Relaxed structures: V9W

Films of V9W with (010) faces were cut to different thicknesses. Each has the bulk's composition, and bare surfaces. Indices refer to the conventional cell of the ordered crystal (P21/m). On the cubic axes of the simpler crystal in which V and W aren't told apart, (010) is of the type {110}. The in-plane lattice was held at the bulk's, and all atoms relaxed.

V9W (P21/m), relaxed in PBEsol:
{"group": "P2_1/m", "cell": {"a": 7.287, "b": 4.202, "c": 8.969, "beta": 105.87}, "sites": [["V", "2e", 0.0463, 0.75, 0.3975], ["V", "2e", 0.051, 0.25, 0.9014], ["V", "2e", 0.146, 0.25, 0.1969], ["V", "2e", 0.1475, 0.75, 0.7032], ["V", "2e", 0.2446, 0.25, 0.4999], ["V", "2e", 0.2494, 0.75, 0.0007], ["V", "2e", 0.346, 0.75, 0.296], ["V", "2e", 0.348, 0.25, 0.8057], ["V", "2e", 0.4489, 0.25, 0.0963], ["W", "2e", 0.4489, 0.75, 0.6036]]}

The (010) surface of V9W (P21/m), 4.2 Å film, relaxed in r2SCAN:
20
Lattice="9.0225 -0.0124 0 -2.0139 7.0691 0 0 0 15.1011" pbc="T T F"
W 2.5 3.882 6.517
V 8.026 0.365 6.601
V 4.02 1.761 6.591
V 6.509 2.459 6.603
V -0.021 3.194 6.625
V 5.027 4.575 6.606
V -1.501 5.317 6.63
V 0.977 5.981 6.592
V 1.488 1.056 6.669
V 3.509 6.705 6.697
V 3.5 0.352 8.404
V 5.521 6.001 8.433
V 6.032 1.076 8.509
V 8.51 1.74 8.471
V 1.981 2.482 8.495
V 7.03 3.863 8.476
V 0.5 4.598 8.498
V 2.989 5.296 8.51
V -1.017 6.691 8.501
W 4.509 3.175 8.584

The (010) surface of V9W (P21/m), 4.2 Å film, relaxed in PBEsol:
20
Lattice="8.969 -0.0005 0 -1.9927 7.0091 0 0 0 15.1011" pbc="T T F"
W 2.491 3.853 6.528
V 7.976 0.365 6.619
V 3.99 1.74 6.598
V 6.473 2.454 6.619
V -0.014 3.16 6.623
V 5.004 4.559 6.608
V -1.487 5.265 6.635
V 0.988 5.947 6.613
V 1.479 1.048 6.65
V 3.497 6.66 6.668
V 3.48 0.349 8.433
V 5.988 1.062 8.489
V 8.463 1.744 8.466
V 1.972 2.449 8.493
V 6.991 3.849 8.478
V 0.503 4.555 8.482
V 2.986 5.269 8.503
V 5.498 5.961 8.451
V -0.999 6.644 8.482
W 4.485 3.155 8.574

The (010) surface of V9W (P21/m), 6.3 Å film, relaxed in r2SCAN:
30
Lattice="9.0225 -0.0124 0 -2.0139 7.0691 0 0 0 17.2023" pbc="T T F"
V 3.995 1.739 6.546
W 2.479 3.889 6.497
V 5.004 4.605 6.544
V 8.03 0.349 6.576
V 1.49 1.058 6.565
V 6.553 2.435 6.563
V -0.009 3.188 6.572
V -1.509 5.321 6.581
V 0.972 6.006 6.576
V 3.522 6.703 6.575
V 3.499 0.332 8.601
V 6.036 1.042 8.601
V -0.496 1.763 8.601
V 1.98 2.459 8.601
W 4.513 3.172 8.601
V 7.036 3.883 8.601
V 0.481 4.594 8.601
V 2.987 5.314 8.601
V 5.512 6.022 8.601
V -1.013 6.709 8.601
V 8.03 0.349 10.626
V 1.49 1.058 10.637
V 6.553 2.435 10.639
V -0.009 3.188 10.631
V -1.509 5.321 10.621
V 0.972 6.006 10.626
V 3.522 6.703 10.627
V 3.995 1.739 10.657
W 2.479 3.889 10.706
V 5.004 4.605 10.658

The (010) surface of V9W (P21/m), 6.3 Å film, relaxed in PBEsol:
30
Lattice="8.969 -0.0005 0 -1.9927 7.0091 0 0 0 17.2023" pbc="T T F"
W 2.471 3.863 6.506
V 7.981 0.353 6.587
V 1.483 1.055 6.576
V 3.972 1.728 6.554
V 6.515 2.424 6.572
V -0.015 3.163 6.582
V 4.987 4.576 6.556
V -1.482 5.269 6.588
V 0.967 5.966 6.583
V 3.513 6.649 6.588
V 3.477 0.337 8.601
V 6.002 1.037 8.601
V -0.496 1.749 8.601
V 1.969 2.441 8.601
W 4.49 3.151 8.601
V 7.001 3.858 8.601
V 0.486 4.559 8.601
V 2.979 5.278 8.601
V 5.49 5.975 8.601
V -0.998 6.655 8.601
V 7.981 0.353 10.616
V 1.483 1.055 10.627
V 3.972 1.728 10.648
V 6.515 2.424 10.63
V -0.015 3.163 10.621
V 4.987 4.576 10.646
V -1.482 5.269 10.615
V 0.967 5.966 10.619
V 3.513 6.649 10.615
W 2.471 3.863 10.696

The (010) surface of V9W (P21/m), 8.4 Å film, relaxed in r2SCAN:
40
Lattice="9.0225 -0.0124 0 -2.0139 7.0691 0 0 0 19.3034" pbc="T T F"
W 2.478 3.891 6.519
V 8.022 0.35 6.619
V 1.489 1.066 6.626
V 4.003 1.752 6.591
V 6.571 2.431 6.598
V -0.001 3.183 6.6
V 5.003 4.604 6.579
V 7.506 5.304 6.635
V 0.978 6 6.628
V 3.522 6.704 6.626
V 3.501 0.332 8.58
V 6.034 1.04 8.589
V -0.493 1.764 8.591
V 1.98 2.455 8.583
W 4.527 3.171 8.589
V 7.039 3.883 8.582
V 0.468 4.596 8.586
V 2.994 5.32 8.583
V 5.513 6.02 8.58
V -1.012 6.71 8.591
V 8.021 0.347 10.712
V 1.495 1.037 10.724
V 4.015 1.737 10.721
V 6.541 2.461 10.717
V -0.03 3.174 10.721
W 2.482 3.886 10.714
V 5.028 4.602 10.72
V 7.502 5.292 10.712
V 0.974 6.017 10.714
V 3.507 6.725 10.723
V 3.487 0.353 12.678
V 6.03 1.057 12.675
V -0.497 1.753 12.668
V 2.005 2.453 12.725
V 7.01 3.874 12.703
V 0.438 4.626 12.705
V 3.005 5.305 12.712
V 5.52 5.99 12.678
V -1.013 6.707 12.685
W 4.531 3.166 12.785

The (010) surface of V9W (P21/m), 8.4 Å film, relaxed in PBEsol:
40
Lattice="8.969 -0.0005 0 -1.9927 7.0091 0 0 0 19.3034" pbc="T T F"
W 2.471 3.861 6.536
V 7.977 0.356 6.639
V 1.48 1.062 6.637
V 3.985 1.735 6.605
V 6.526 2.424 6.619
V -0.006 3.155 6.616
V 4.988 4.577 6.593
V -1.498 5.268 6.648
V 0.972 5.956 6.641
V 3.51 6.652 6.637
V 3.48 0.334 8.587
V 6.003 1.035 8.599
V -0.491 1.749 8.601
V 1.97 2.434 8.589
W 4.504 3.151 8.6
V 7.003 3.861 8.593
V 0.473 4.558 8.592
V 2.982 5.284 8.588
V 5.49 5.977 8.59
V -0.999 6.656 8.601
V 7.976 0.353 10.703
V 1.486 1.032 10.714
V 3.994 1.724 10.715
V 6.503 2.45 10.711
V -0.027 3.148 10.711
W 2.473 3.857 10.703
V 5.007 4.575 10.714
V 7.467 5.259 10.703
V 0.974 5.973 10.704
V 3.496 6.674 10.717
V 3.466 0.357 12.666
V 6.004 1.053 12.663
V -0.495 1.741 12.656
V 1.988 2.432 12.71
V 6.982 3.853 12.687
V 0.45 4.585 12.685
V 2.991 5.273 12.698
V 5.496 5.947 12.666
V -1.001 6.652 12.664
W 4.505 3.147 12.768
